Relaxed point defects in ZnSiK2Se4 (I-42m)

Each is one defect in a periodic cell, named by the atoms that it adds and removes. Nearby atoms may have rearranged, and its site needn't be the most stable one. Unless it was free, the lattice is the bulk crystal's, which may come from another functional.

Se in place of one K atom (K11Se25Si6Zn6, charge -2, atomic moments summing to 0.7 μB), relaxed in r2SCAN:
48
Lattice="4.0103 4.0103 9.6763 -4.0103 -4.0103 9.6763 8.0206 -8.0206 0" pbc="T T T"
Se 2.648 -2.684 1.501
Se 4.995 -5.296 1.581
Si 0.178 -0.006 3.241
Zn 3.799 -4.047 3.286
Se 6.831 -6.842 4.661
Se 1.314 -1.394 4.701
Se 5.191 -2.791 4.968
Se 2.697 -5.301 5.132
K 7.868 -4.211 6.151
Zn 0.161 -0.006 6.396
K -0.064 -4.016 6.487
Si 3.985 -3.985 6.505
K 3.996 0.037 6.462
K 4.036 -8.091 7.053
Se 2.734 -2.706 7.944
Se 5.276 -5.192 7.954
Se -1.002 -1.256 8.089
Se 9.357 -6.676 8.164
Se 6.675 -1.205 8.222
Se 1.145 -6.759 8.286
K 8.005 -3.957 9.617
Si 0.094 0.041 9.596
K -0.123 -3.959 9.725
Zn 4.01 -3.95 9.691
Si 7.905 0.016 9.745
K 4.009 0.149 9.671
Se 4.144 -9.534 9.87
Se 6.856 -6.721 11.049
Se 1.338 -1.22 11.077
Se 2.73 -5.177 11.403
Se 10.903 -5.114 11.373
Se 5.246 -2.707 11.474
Se -2.308 -2.781 11.869
K 3.995 -7.981 12.475
Zn 0.027 0.025 12.813
Si 3.956 -3.959 12.903
K 3.903 0.039 12.9
K 0.168 -4.203 12.997
K 8.011 -4.033 13.056
Se 5.16 -5.265 14.347
Se 2.727 -2.695 14.397
Se -1.184 -1.342 14.48
Se 9.216 -6.729 14.632
Si 7.885 -8.03 15.995
Zn 3.994 -3.991 16.159
Se 6.323 -6.898 17.149
Se 1.122 -1.135 17.567
Zn 7.736 -7.773 19.133

Se in place of one Zn atom (K12Se25Si6Zn5, charge +1, atomic moments summing to 0.7 μB), loosely relaxed in r2SCAN:
48
Lattice="4.0103 4.0103 9.6763 -4.0103 -4.0103 9.6763 8.0206 -8.0206 0" pbc="T T T"
Se 5.267 -5.285 1.432
Se 2.737 -2.756 1.428
Zn 3.983 -4.037 3.189
Si 8.127 -7.908 3.49
Se 6.686 -6.802 4.817
Se 1.221 -1.328 4.813
Se 2.734 -5.283 4.952
Se 5.224 -2.794 4.97
K 3.931 -8.066 6.434
K -0.06 -4.099 6.439
K 7.973 -4.082 6.419
Si 3.975 -4.046 6.433
K 3.943 -0.051 6.424
Zn -0.089 -0.092 6.567
Se 5.237 -5.298 7.893
Se 2.721 -2.785 7.892
Se 1.228 -6.793 8.175
Se 6.756 -1.264 8.185
Se 1.198 1.188 8.222
Se -1.343 -1.345 8.344
Zn 4.012 -4.009 9.643
K 7.979 -4.009 9.622
K 4.011 -0.064 9.63
Si 8.009 -0.016 9.647
K 3.967 -7.919 9.678
K 0.108 -4.058 9.678
Si -0.027 -0.035 9.724
Se -3.506 -3.604 9.906
Se 6.758 -6.747 11.14
Se 1.274 -1.274 11.143
Se 3.096 3.078 11.329
Se 2.763 -5.248 11.404
Se 5.266 -2.761 11.396
Se 5.484 -10.524 11.949
K 3.843 -7.895 12.931
K 0.109 -4.158 12.929
Si 4.018 -4.003 12.874
K 7.989 -3.978 12.869
Zn -0.02 -0.026 12.858
K 4.053 -0.033 12.873
Se 5.261 -5.274 14.336
Se 2.749 -2.757 14.337
Se -1.302 -1.308 14.548
Se 1.245 1.246 14.559
Si 7.974 -8.041 15.981
Zn 3.987 -4.037 16.09
Se 6.691 -6.816 17.386
Se 1.154 -1.315 17.399

K in place of one Se atom (K13Se23Si6Zn6, charge +1), relaxed in r2SCAN:
48
Lattice="4.0103 4.0103 9.6763 -4.0103 -4.0103 9.6763 8.0206 -8.0206 0" pbc="T T T"
Se 5.349 -5.208 1.443
Se 2.817 -2.67 1.441
Zn 4.057 -3.964 3.218
Si 0.257 0.243 3.329
Se 6.742 -6.757 4.834
Se 1.262 -1.295 4.839
Se 2.804 -5.215 4.983
Se 5.3 -2.723 4.985
Si 4.048 -3.972 6.445
Zn -0.03 -0.034 6.443
K 3.986 -8.036 6.476
K -0.016 -4.044 6.474
K 7.981 -4.018 6.464
K 4.011 -0.04 6.461
Se 5.299 -5.215 7.934
Se 2.806 -2.718 7.933
Se 1.273 -6.759 8.141
Se 6.803 -1.22 8.24
Se 6.848 -9.191 8.324
Se 1.29 1.284 8.323
Zn 11.006 -5.033 9.161
Si 0.054 -7.968 9.663
K 3.976 -7.58 9.672
K 0.431 -4.049 9.664
Zn 4.085 -3.932 9.71
K 7.852 -3.932 9.757
K 4.089 -0.17 9.755
Si 0.047 0.049 9.838
K 5.045 -10.976 10.119
Se 1.261 -1.269 11.248
Se 6.758 -6.754 11.251
Se 2.816 -5.197 11.492
Se 10.854 -5.185 11.548
Se 5.318 -2.708 11.498
K 4.04 0.11 12.946
K 3.959 -8.051 12.973
K -0.038 -4.057 12.969
Si 4.063 -3.957 12.958
K 8.134 -3.978 12.951
Zn 0.006 0.004 12.997
Se 5.299 -5.258 14.382
Se 2.767 -2.719 14.385
Se -1.309 -1.308 14.639
Se 1.233 1.227 14.759
Zn 3.991 -4.033 16.107
Si -0.065 -0.066 16.109
Se 6.652 -6.879 17.58
Se 1.139 -1.368 17.585

K in place of one Se atom (K13Se23Si6Zn6, charge +3), relaxed in r2SCAN:
48
Lattice="4.0103 4.0103 9.6763 -4.0103 -4.0103 9.6763 8.0206 -8.0206 0" pbc="T T T"
Se 5.373 -5.197 1.415
Se 2.825 -2.643 1.411
Zn 4.067 -3.95 3.162
Si 7.612 -8.425 3.758
Se 6.727 -6.745 4.858
Se 2.819 -5.195 4.932
Se 5.315 -2.708 4.926
Se 1.267 -1.302 4.856
Si 4.067 -3.951 6.387
K 3.894 -8.021 6.456
K -0.003 -4.131 6.456
K 8.048 -3.791 6.459
K 4.229 0.027 6.456
Zn 0.044 0.043 6.613
Se 5.337 -5.196 7.844
Se 2.825 -2.679 7.846
Se 1.298 -6.728 8.124
Se 6.834 -1.183 8.204
Se 6.853 -9.184 8.351
Se 1.308 1.294 8.385
Zn 11.022 -5.013 8.95
Si 0.08 -7.942 9.633
K 4.015 -7.549 9.611
K 0.47 -4.008 9.606
Zn 4.1 -3.919 9.623
K 7.798 -3.921 9.707
K 4.099 -0.222 9.707
Si 0.034 0.033 9.909
K -2.971 -2.973 10.414
Se 6.759 -6.746 11.288
Se 1.267 -1.27 11.29
Se 2.846 -5.171 11.41
Se 5.323 -2.7 11.417
Se 10.799 -5.229 11.574
K 3.922 -7.868 12.939
K 0.15 -4.1 12.939
Si 4.08 -3.94 12.894
K 7.977 -3.859 12.908
K 4.154 -0.043 12.903
Zn 0.028 0.029 13.023
Se 5.317 -5.225 14.337
Se 2.797 -2.701 14.338
Se 6.757 -9.278 14.707
Se 1.29 1.286 14.738
Zn 4.036 -3.984 16.078
Si 0.013 0.014 16.132
Se 6.74 -6.805 17.649
Se 1.209 -1.284 17.651

K in place of one Se atom (K13Se23Si6Zn6, charge -1), relaxed in r2SCAN:
48
Lattice="4.0103 4.0103 9.6763 -4.0103 -4.0103 9.6763 8.0206 -8.0206 0" pbc="T T T"
Se 5.27 -5.254 1.485
Se 2.764 -2.745 1.489
Zn 3.956 -4.063 3.26
Si 0.15 0.064 3.25
Se 6.676 -6.79 4.815
Se 1.234 -1.427 4.869
Se 2.724 -5.307 5.016
Se 5.215 -2.809 5.038
K 4.027 -8.076 6.404
K -0.071 -4.04 6.415
Zn -0.041 -0.056 6.411
K 7.981 -4.162 6.465
Si 3.958 -4.062 6.502
K 3.869 -0.039 6.473
Se 5.228 -5.303 7.959
Se 2.717 -2.793 7.96
Se 1.19 -6.825 8.165
Se 1.262 1.256 8.154
Se 6.743 -9.286 8.271
Se 6.727 -1.289 8.258
K 3.875 -7.968 9.564
Si 8.053 -7.983 9.608
K 0.041 -4.131 9.575
Zn 4.041 -3.974 9.687
K 8.363 -4.012 9.686
Si 7.995 -0.021 9.683
K 4.005 0.323 9.692
Zn 4.311 -11.651 9.829
Se 6.769 -6.728 11.078
Se 1.275 -1.258 11.08
Se 2.738 -5.258 11.409
Se 5.268 -2.752 11.443
K 6.128 -9.889 11.484
Se 2.769 2.741 11.581
Si 4.001 -4.013 12.887
K 8.071 -4.039 12.901
K 3.982 0.022 12.908
Zn 0.127 0.128 12.865
K 3.728 -7.975 12.996
K -0.003 -4.286 13.008
Se 5.223 -5.308 14.342
Se 2.705 -2.797 14.345
Se 6.76 -9.273 14.497
Se 1.274 1.268 14.628
Si 7.987 -8.039 16.053
Zn 3.927 -4.097 16.099
Se 6.648 -6.749 17.324
Se 1.229 -1.347 17.361

K in place of one Se atom (K13Se23Si6Zn6, charge -3), relaxed in r2SCAN:
48
Lattice="4.0103 4.0103 9.6763 -4.0103 -4.0103 9.6763 8.0206 -8.0206 0" pbc="T T T"
Se 5.208 -5.305 1.499
Se 2.719 -2.757 1.55
Si 0.31 -0.046 3.113
Zn 3.917 -4.095 3.293
Se 6.809 -6.868 4.627
Se 1.286 -1.615 4.741
Se 2.763 -5.377 5.084
Se 5.235 -2.867 5.05
Zn 0.099 -0.147 6.293
K 4.238 -8.107 6.422
K 8.066 -4.325 6.39
K -0.07 -4.022 6.433
K 4.172 -0.101 6.449
Si 4.001 -4.102 6.545
Se 1.627 1.137 7.68
Se 5.297 -5.306 8.007
Se 2.776 -2.813 7.986
Se -1.18 -1.239 8.122
Se 1.158 -6.774 8.278
Se 6.716 -1.305 8.337
Si 8.119 -7.619 9.407
K 3.925 -7.935 9.589
K 8.298 -4.321 9.637
K 0.021 -3.972 9.613
Si 7.956 -0.014 9.75
K 3.946 0.257 9.671
Zn 4.149 -11.416 9.81
Zn 4.044 -4.014 9.765
Se 1.233 -1.136 11.071
K 6.176 -9.745 11.373
Se 2.646 -5.203 11.478
Se 5.214 -2.751 11.53
Se 2.801 2.727 11.492
Se 6.209 -6.59 11.642
Zn 7.984 -7.748 12.767
K 7.992 -4.128 12.893
K 3.802 -0.048 12.875
K 3.701 -7.968 12.992
K -0.086 -4.183 13.018
Si 3.956 -4.026 12.981
Se 2.669 -2.753 14.409
Se 5.139 -5.258 14.527
Se -1.171 -1.318 14.48
Se 1.26 1.242 14.622
Si -0.037 -0.043 16.035
Zn 3.909 -4.038 16.204
Se 6.59 -6.754 17.263
Se 1.239 -1.243 17.475

K in place of one Se atom (K13Se23Si6Zn6, charge +2, atomic moments summing to 0.5 μB), relaxed in r2SCAN:
48
Lattice="4.0103 4.0103 9.6763 -4.0103 -4.0103 9.6763 8.0206 -8.0206 0" pbc="T T T"
Se 5.357 -5.208 1.441
Se 2.818 -2.663 1.438
Zn 4.054 -3.966 3.205
Si -0.017 -0.023 3.451
Se 6.736 -6.742 4.825
Se 1.275 -1.296 4.828
Se 2.804 -5.214 4.971
Se 5.299 -2.724 4.97
Si 4.049 -3.971 6.43
K 3.936 -8.045 6.48
K -0.025 -4.092 6.478
K 7.999 -3.936 6.472
Zn -0.001 -0.003 6.497
K 4.088 -0.023 6.47
Se 5.31 -5.216 7.901
Se 2.806 -2.708 7.902
Se 1.272 -6.756 8.139
Se 6.805 -1.214 8.235
Se 6.848 -9.188 8.308
Se 1.298 1.289 8.342
Zn 11.018 -5.021 9.096
K 0.447 -4.047 9.646
Si 0.058 -7.966 9.659
K 3.976 -7.569 9.652
Zn 4.098 -3.921 9.68
K 7.825 -3.923 9.743
K 4.097 -0.197 9.742
Si 0.038 0.038 9.849
K 5.065 -10.965 10.229
Se 6.755 -6.758 11.255
Se 1.257 -1.273 11.254
Se 2.833 -5.182 11.463
Se 10.808 -5.228 11.546
Se 5.321 -2.704 11.477
Si 4.071 -3.95 12.944
K 8.055 -3.947 12.947
K 4.071 0.032 12.943
K 3.933 -7.931 12.973
K 0.086 -4.087 12.971
Zn 0.006 0.004 13.005
Se 5.304 -5.246 14.377
Se 2.777 -2.715 14.377
Se 6.715 -9.324 14.658
Se 1.248 1.242 14.75
Zn 3.996 -4.027 16.106
Si -0.044 -0.046 16.108
Se 6.683 -6.861 17.605
Se 1.157 -1.34 17.608

K in place of one Se atom (K13Se23Si6Zn6, charge -2, atomic moments summing to 0.6 μB), loosely relaxed in r2SCAN:
48
Lattice="4.0103 4.0103 9.6763 -4.0103 -4.0103 9.6763 8.0206 -8.0206 0" pbc="T T T"
Se 5.235 -5.272 1.496
Se 2.734 -2.747 1.522
Si 0.261 -0.052 3.176
Zn 3.937 -4.077 3.279
Se 6.797 -6.824 4.677
Se 1.273 -1.54 4.842
Se 5.23 -2.832 5.04
Se 2.747 -5.344 5.051
K 4.194 -8.072 6.399
K 8.003 -4.23 6.409
K -0.09 -4.044 6.431
Zn 0.05 -0.077 6.361
Si 3.978 -4.074 6.518
K 3.988 -0.031 6.469
Se 1.421 1.268 7.904
Se 5.259 -5.296 7.983
Se 2.739 -2.791 7.963
Se 1.166 -6.806 8.209
Se -1.23 -1.243 8.212
Se 6.712 -1.297 8.296
K 3.874 -7.97 9.556
Si 8.092 -7.841 9.575
K 0.049 -4.07 9.594
K 8.366 -4.152 9.658
Zn 4.031 -3.977 9.713
Si 7.968 -0.016 9.714
K 3.947 0.305 9.686
Zn 4.11 -11.472 9.856
Se 1.259 -1.276 11.123
Se 6.526 -6.681 11.317
K 6.152 -9.859 11.446
Se 2.7 -5.234 11.425
Se 5.244 -2.749 11.474
Se 2.775 2.686 11.562
Zn 8.085 -7.85 12.831
K 8.043 -4.092 12.887
Si 3.975 -4.014 12.918
K 3.896 -0.038 12.906
K 3.767 -7.918 12.956
K -0.028 -4.267 13.02
Se 5.202 -5.285 14.398
Se 2.683 -2.792 14.387
Se -1.227 -1.279 14.5
Se 1.27 1.253 14.626
Si 7.971 -8.029 16.053
Zn 3.923 -4.097 16.14
Se 6.592 -6.7 17.254
Se 1.204 -1.253 17.46

K in place of one Zn atom (K13Se24Si6Zn5, charge -1), loosely relaxed in r2SCAN:
48
Lattice="4.0103 4.0103 9.6763 -4.0103 -4.0103 9.6763 8.0206 -8.0206 0" pbc="T T T"
Se 5.266 -5.27 1.467
Se 2.755 -2.75 1.466
Zn 4.008 -4.012 3.231
Si 8.02 -8.02 3.389
Se 6.737 -6.74 4.835
Se 1.276 -1.287 4.834
Se 2.758 -5.257 4.995
Se 5.257 -2.767 4.991
K 4.074 -8.022 6.418
K 8.017 -4.08 6.421
K -0.005 -3.949 6.419
K 3.938 -0.004 6.418
Si 4.01 -4.014 6.463
Zn 0 -0.001 6.508
Se 5.266 -5.271 7.924
Se 2.754 -2.754 7.922
Se 1.246 -6.784 8.194
Se 6.77 -1.243 8.205
Se 1.264 1.261 8.249
Se -1.265 -1.266 8.255
K 3.994 -8.085 9.674
K -3.988 -3.999 9.668
K -0.049 -4.029 9.671
Zn 4.01 -4.012 9.658
K 8.092 -3.999 9.672
Si 0.001 -0.001 9.694
K 4.021 0.075 9.673
Se 6.751 -6.75 11.112
Se 1.269 -1.273 11.113
Se 2.751 -5.266 11.39
Se 5.272 -2.754 11.379
Se 10.678 -5.36 11.858
Se -2.652 -2.655 11.871
Si 4.014 -4.007 12.849
K 3.989 -7.985 12.931
K 0.033 -4.031 12.933
K 7.983 -3.994 12.93
Zn -0.008 -0.008 12.878
K 4.026 -0.037 12.928
Se 5.254 -5.261 14.314
Se 2.762 -2.764 14.313
Se 6.748 -9.283 14.568
Se 1.254 1.254 14.568
Si -0.004 -0.011 16.014
Zn 4.003 -4.016 16.081
Se 6.635 -6.631 17.184
Se 1.391 -1.397 17.187
Si 4.011 -4.01 19.343

Zn in place of one Se atom (K12Se23Si6Zn7, charge +2), relaxed in r2SCAN:
48
Lattice="4.0103 4.0103 9.6763 -4.0103 -4.0103 9.6763 8.0206 -8.0206 0" pbc="T T T"
Se 5.248 -5.284 1.379
Se 2.732 -2.766 1.375
Zn 3.975 -4.034 3.161
Si 8.474 -7.556 3.366
Se 6.957 -6.584 4.81
Se 1.424 -1.056 4.807
Se 2.737 -5.276 4.926
Se 5.211 -2.794 4.979
K 3.951 -7.998 6.37
K 0.021 -4.073 6.373
Si 3.968 -4.046 6.425
K 8.021 -3.906 6.45
K 4.115 -0.009 6.458
Zn 8.085 -7.951 6.563
Se 5.246 -5.303 7.863
Se 2.714 -2.771 7.868
Se 1.213 -6.809 8.093
Se -1.341 -1.351 8.122
Se 6.75 -1.266 8.133
Se 9.173 -6.849 8.576
Zn 11.823 -4.207 9.371
K 3.839 -7.941 9.543
K 0.065 -4.178 9.547
Zn 4.029 -3.986 9.599
K 7.799 -4.04 9.682
Si -0.208 -0.239 9.719
K 3.962 -0.221 9.688
Se 6.411 -7.268 11.302
Se 2.783 -5.227 11.329
Se 0.867 -1.606 11.263
Se 5.282 -2.741 11.379
Se 11.232 -4.796 11.54
Zn 6.148 -9.815 12.209
Si 4.025 -3.993 12.825
K 3.595 -7.842 12.921
K 0.159 -4.382 12.915
K 8.211 -3.83 12.893
K 4.19 0.198 12.89
Zn 0.065 -0.039 13.025
Se 5.283 -5.27 14.264
Se 2.753 -2.732 14.266
Se 1.298 1.288 14.577
Se -1.278 -1.308 14.774
Zn 3.982 -4.039 16.009
Si 0.055 0.052 16.068
Se 6.763 -6.729 17.489
Se 1.283 -1.261 17.501
Si 3.989 -4.028 19.263

Zn in place of one Se atom (K12Se23Si6Zn7, charge -2), relaxed in r2SCAN:
48
Lattice="4.0103 4.0103 9.6763 -4.0103 -4.0103 9.6763 8.0206 -8.0206 0" pbc="T T T"
Si 4.027 -3.982 0.055
Se 5.307 -5.209 1.527
Se 2.773 -2.724 1.528
Si 0.212 -0.042 3.217
Zn 4.013 -3.994 3.292
Se 6.779 -6.802 4.707
Se 1.289 -1.458 4.844
Se 2.781 -5.277 5.034
Se 5.262 -2.751 5.055
K 4.115 -8.065 6.413
K -0.024 -3.997 6.429
Zn -0.005 -0.052 6.395
K 3.879 -0.043 6.438
K 8.012 -4.146 6.453
Si 4.005 -4.015 6.512
Se 5.27 -5.26 7.97
Se 2.748 -2.768 7.983
Se 6.741 -9.251 8.183
Se 1.242 -6.75 8.24
Se 1.26 1.236 8.158
Se 6.786 -1.24 8.283
K 4.019 -8.037 9.631
Si 7.998 -7.992 9.628
K -0.177 -3.999 9.621
Zn 4.032 -3.984 9.717
K 8.378 -3.971 9.674
Zn -3.592 -3.826 9.694
K 4.017 0.271 9.679
Se 6.811 -6.628 11.046
Se 1.232 -1.266 11.059
Zn 5.36 -10.376 11.475
Se 2.738 -5.208 11.464
Se 5.281 -2.731 11.462
Se 2.777 2.738 11.512
Zn 7.894 -8.058 12.79
K 8.09 -4.08 12.893
K -0.104 -3.971 12.904
Si 4.016 -3.976 12.925
K 3.891 0.01 12.894
K 3.983 -7.88 12.957
Se 5.272 -5.226 14.403
Se 2.723 -2.758 14.389
Se 6.676 -9.291 14.522
Se 1.208 1.184 14.536
Si -0.027 -0.064 16.051
Zn 3.984 -3.997 16.161
Se 1.323 -1.409 17.344
Se 6.762 -6.749 17.453

Zn in place of one Se atom (K12Se23Si6Zn7, charge +3, atomic moments summing to 0.6 μB), relaxed in r2SCAN:
48
Lattice="4.0103 4.0103 9.6763 -4.0103 -4.0103 9.6763 8.0206 -8.0206 0" pbc="T T T"
Se 5.204 -5.296 1.383
Se 2.737 -2.772 1.385
Se -0.672 -0.722 1.888
Zn 3.933 -4.067 3.171
Si 0.561 0.56 3.381
Se 6.953 -6.626 4.813
Se 1.421 -1.053 4.807
Se 2.709 -5.303 4.926
Se 5.183 -2.808 4.953
K 3.93 -8.013 6.373
K 0.016 -4.072 6.381
Si 3.948 -4.06 6.398
K 8.018 -3.903 6.441
K 4.127 0.003 6.455
Zn 0.059 0.049 6.594
Se 5.217 -5.315 7.846
Se 2.722 -2.777 7.859
Se 1.203 -6.811 8.092
Se -1.347 -1.358 8.135
Se 6.734 -1.272 8.115
Se 9.169 -6.848 8.584
Zn 11.868 -4.163 9.368
K 3.827 -7.962 9.547
K 0.071 -4.171 9.548
Zn 4.023 -3.985 9.607
K 7.771 -4.04 9.656
Si -0.217 -0.232 9.725
K 3.963 -0.227 9.673
Se 6.406 -7.251 11.309
Se 2.789 -5.24 11.319
Se 0.854 -1.598 11.282
Se 5.273 -2.748 11.371
Zn 6.23 -9.743 12.223
Si 4.023 -4.002 12.823
K 3.579 -7.865 12.908
K 0.176 -4.38 12.908
K 8.164 -3.881 12.882
K 4.161 0.139 12.894
Zn 0.088 0.004 13.035
Se 5.265 -5.293 14.264
Se 2.76 -2.736 14.264
Se 1.312 1.314 14.592
Se -1.269 -1.293 14.783
Zn 3.984 -4.045 16.003
Si 0.065 0.066 16.068
Se 6.758 -6.732 17.498
Se 1.29 -1.248 17.504
Si 3.971 -4.038 19.236

Zn in place of one Se atom (K12Se23Si6Zn7, charge -1, atomic moments summing to 0.5 μB), relaxed in r2SCAN:
48
Lattice="4.0103 4.0103 9.6763 -4.0103 -4.0103 9.6763 8.0206 -8.0206 0" pbc="T T T"
Se 5.308 -5.225 1.49
Se 2.764 -2.731 1.493
Zn 4.01 -4.007 3.257
Si 0.236 0.063 3.346
Se 6.768 -6.804 4.787
Se 1.273 -1.414 4.87
Se 2.78 -5.27 5.018
Se 5.258 -2.756 5.023
K 4.073 -8.052 6.435
K -0.017 -4.025 6.433
K 3.909 -0.055 6.448
K 8.005 -4.113 6.459
Si 4.009 -4.011 6.494
Zn -0.007 -0.051 6.48
Se 5.275 -5.251 7.961
Se 2.748 -2.766 7.968
Se 6.737 -9.259 8.225
Se 1.235 -6.764 8.207
Se 1.268 1.243 8.218
Se 6.779 -1.248 8.261
Zn -3.68 -3.897 9.549
K 4.004 -7.922 9.64
K -0.05 -4.021 9.625
Si 0.014 -8.001 9.707
Si 8 -8.003 9.66
Zn 4.033 -3.977 9.712
K 8.261 -3.978 9.682
K 4.01 0.156 9.692
Se 6.793 -6.673 11.097
Se 1.214 -1.283 11.106
Zn 5.199 -10.537 11.311
Se 2.929 2.916 11.442
Se 2.745 -5.212 11.464
Se 5.282 -2.724 11.459
Zn 7.965 -8.016 12.832
K -0.094 -4.031 12.915
Si 4.023 -3.973 12.918
K 8.125 -4.037 12.892
K 3.936 0.07 12.887
K 3.952 -7.936 12.953
Se 5.274 -5.241 14.379
Se 2.73 -2.751 14.373
Se 6.704 -9.289 14.547
Se 1.242 1.222 14.566
Si -0.018 -0.045 16.016
Zn 3.98 -4.019 16.134
Se 1.264 -1.374 17.371
Se 6.782 -6.802 17.47

Zn in place of one Se atom (K12Se23Si6Zn7, charge -3, atomic moments summing to 0.5 μB), loosely relaxed in r2SCAN:
48
Lattice="4.0103 4.0103 9.6763 -4.0103 -4.0103 9.6763 8.0206 -8.0206 0" pbc="T T T"
Si 4.002 -4.013 0.044
Se 5.289 -5.248 1.498
Se 2.764 -2.734 1.505
Si 0.158 0.156 3.091
Zn 3.999 -4.021 3.257
Se 6.671 -6.759 4.789
Se 1.266 -1.367 4.79
Se 2.75 -5.273 5.029
Se 5.252 -2.772 5.029
K 4.099 -8.072 6.433
K 8.002 -4.148 6.446
K -0.048 -3.925 6.438
Zn -0.035 -0.046 6.362
K 3.871 -0.021 6.438
Si 3.999 -4.024 6.5
Se 5.257 -5.269 7.972
Se 2.754 -2.761 7.971
Se 1.263 1.255 8.134
Se 6.778 -9.253 8.198
Se 1.236 -6.782 8.236
Se 6.761 -1.258 8.25
Si 8.046 -7.987 9.632
K 4.043 -8.152 9.653
K -0.136 -3.974 9.657
Zn 4.031 -3.987 9.709
K 8.364 -4.001 9.667
K 4.012 0.311 9.671
Zn -3.632 -3.696 9.825
Se 6.817 -6.648 11.045
Se 1.34 -1.209 11.053
Zn 5.589 -10.417 11.498
Se 2.763 -5.245 11.455
Se 5.286 -2.74 11.456
Se 2.743 2.738 11.518
Zn 7.851 -8.159 12.774
K 3.992 -8.037 12.945
K 8.099 -4.087 12.901
K -0.041 -4.011 12.935
Si 4.024 -3.994 12.916
K 3.926 0.072 12.904
Se 5.261 -5.266 14.387
Se 2.749 -2.755 14.382
Se 1.171 1.166 14.541
Se 6.696 -9.33 14.573
Zn 3.987 -4.024 16.145
Si -0.05 -0.051 16.098
Se 6.697 -6.701 17.429
Se 1.321 -1.346 17.416

Zn in place of one K atom (K11Se24Si6Zn7, charge +1), relaxed in r2SCAN:
48
Lattice="4.0103 4.0103 9.6763 -4.0103 -4.0103 9.6763 8.0206 -8.0206 0" pbc="T T T"
Se 5.671 -5.147 1.198
Se 2.912 -2.814 1.388
Zn 4.118 -3.878 3.205
Si 7.901 -8.064 3.283
Se 6.694 -6.689 4.651
Se 1.172 -1.22 4.757
Se 2.873 -5.177 4.898
Se 5.335 -2.656 4.932
K 8.022 -3.928 6.343
Zn 7.897 -7.89 6.423
K 0.044 -4.028 6.409
Si 4.085 -3.925 6.406
K 4.041 0.012 6.434
K 3.908 -7.884 6.657
Se 2.766 -2.699 7.841
Se 5.333 -5.163 7.861
Se 1.297 -6.621 8.07
Se 6.893 -1.21 8.167
Se 9.068 -6.876 8.258
Se 6.293 -9.112 8.538
Si 0.195 -7.953 9.519
Zn 4.035 -3.994 9.62
K 0.069 -3.936 9.636
Zn 3.996 -9.677 9.691
K 7.962 -3.973 9.679
K 3.975 -0.158 9.658
Zn 4.013 3.577 9.721
Si 7.805 -7.95 9.858
Se 1.125 -1.218 11.198
Se 6.753 -6.588 11.326
Se 2.737 -5.125 11.389
Se -2.787 -2.9 11.447
Se 5.285 -2.691 11.384
Se 2.668 2.665 11.507
K 4.067 -7.83 12.654
K 0.026 -3.981 12.904
Si 4.009 -3.918 12.851
K 4.107 0.008 12.881
Zn 8.021 -7.925 12.997
K 7.986 -3.925 12.967
Se 5.261 -5.186 14.321
Se 2.75 -2.658 14.318
Se -1.24 -1.24 14.728
Se 1.288 1.283 14.771
Zn 4.021 -3.915 16.051
Si 0.089 -0.065 16.147
Se 1.336 -1.353 17.607
Se 6.763 -6.914 17.658

Si in place of one Se atom (K12Se23Si7Zn6, charge -2), relaxed in r2SCAN:
48
Lattice="4.0103 4.0103 9.6763 -4.0103 -4.0103 9.6763 8.0206 -8.0206 0" pbc="T T T"
Se 5.249 -5.277 1.492
Se 2.74 -2.767 1.494
Si 0.138 0.136 3.069
Zn 3.98 -4.037 3.254
Se 6.722 -6.781 4.727
Se 1.239 -1.305 4.728
Se 2.74 -5.277 5.033
Se 5.243 -2.783 5.012
K 7.993 -4.123 6.433
Zn -0.037 -0.039 6.382
K 3.903 -0.027 6.432
K 4.07 -8.048 6.452
K -0.024 -3.951 6.456
Si 3.998 -4.024 6.49
Se 5.251 -5.277 7.96
Se 2.75 -2.766 7.961
Se 6.773 -9.264 8.203
Se 1.223 -6.798 8.235
Se 6.746 -1.268 8.235
Se 1.239 1.235 8.166
K 4.008 -8.14 9.682
K -0.115 -4.011 9.685
Zn 4.011 -4.011 9.711
K 8.213 -4.024 9.67
Si 0.007 0.006 9.66
Si 7.994 -0.023 9.713
K 3.993 0.188 9.672
Zn -3.799 -3.805 9.814
Se 6.793 -6.715 11.102
Se 1.302 -1.233 11.102
Si -2.59 -2.596 11.412
Se 2.755 -5.265 11.462
Se 5.269 -2.761 11.461
Se 2.756 2.757 11.453
K 3.997 -8.076 12.916
K 8.085 -4.064 12.906
K -0.054 -4.03 12.918
Si 4.011 -4.013 12.919
Zn -0.046 -0.046 12.851
K 3.957 0.062 12.906
Se 5.259 -5.277 14.383
Se 2.75 -2.758 14.378
Se -1.269 -1.268 14.619
Se 1.222 1.215 14.611
Zn 3.99 -4.029 16.142
Si -0.023 -0.024 16.111
Se 6.72 -6.762 17.499
Se 1.256 -1.304 17.5

Si in place of one Zn atom (K12Se24Si7Zn5, charge +2), loosely relaxed in r2SCAN:
48
Lattice="4.0103 4.0103 9.6763 -4.0103 -4.0103 9.6763 8.0206 -8.0206 0" pbc="T T T"
Si -0.001 -0.002 0.006
Se 5.272 -5.275 1.421
Se 2.75 -2.746 1.42
Zn 4.008 -4.013 3.191
Si 0.002 0.001 3.229
Se 6.768 -6.766 4.624
Se 1.251 -1.258 4.625
Se 5.26 -2.765 4.95
Se 2.76 -5.258 4.957
Si 4.011 -4.01 6.417
K 3.991 -7.979 6.454
K 0.042 -4.034 6.455
K 7.973 -3.988 6.455
Zn -0.006 -0.006 6.464
K 4.032 -0.048 6.454
Se 5.266 -5.269 7.88
Se 2.755 -2.753 7.879
Se 6.771 -9.266 8.24
Se 1.248 -6.778 8.169
Se 6.768 -1.249 8.181
Se 1.245 1.239 8.23
K 4.016 -7.815 9.674
K 0.208 -4.006 9.672
Zn 4.01 -4.011 9.654
K 7.817 -4.02 9.673
K 4 -0.205 9.675
Si 0 -0.001 9.722
Se 6.772 -6.769 11.205
Se 10.831 -5.205 11.245
Se -2.809 -2.815 11.234
Se 1.247 -1.254 11.206
Se 2.769 -5.25 11.439
Se 5.252 -2.773 11.433
K 3.941 -7.968 12.89
K 0.054 -4.08 12.891
Si 4.011 -4.01 12.915
K 7.963 -3.941 12.891
K 4.082 -0.057 12.89
Zn -0.007 -0.007 12.951
Se 5.277 -5.282 14.368
Se 2.742 -2.74 14.368
Se 1.257 1.251 14.748
Se 6.761 -9.276 14.764
Zn 4.004 -4.017 16.101
Si 0.002 0.002 16.142
Se 6.817 -6.818 17.802
Se 1.199 -1.209 17.802
Si 4.011 -4.01 19.318
